Relaxed structures: Ni3Sn4 with Au on 1 of 9 Ni sites and Sb on 1 of 12 Sn sites

The cell and atoms relaxed within their starting symmetry. The learned potential PET-MAD chose the sites of any additives.

The crystal (AuNi8SbSn11), relaxed in r2SCAN:
21
Lattice="6.6633 -0.0255 0.0373 1.6108 7.0914 -0.0013 2.5496 1.7894 8.1605" pbc="T T T"
Sn 5.352 4.131 0.808
Ni 0.88 2.526 0.858
Sn 2.513 0.312 1.192
Sn 1.773 4.903 1.688
Ni 3.329 2.803 1.925
Sn 5.469 1.296 2.027
Ni 4.15 5.289 2.749
Sn 7.895 2.325 3.582
Ni 4.994 7.857 3.61
Sn 6.526 5.638 3.811
Sb 4.306 3.249 4.38
Ni 5.81 1.056 4.595
Sn 2.913 6.551 4.597
Ni 6.663 3.548 5.455
Sn 5.359 7.52 6.159
Ni 7.516 6.059 6.281
Sn 9.024 3.949 6.511
Sn 8.308 8.522 7.023
Ni 9.956 6.299 7.328
Sn 5.491 4.725 7.399
Au 4.167 8.875 8.144
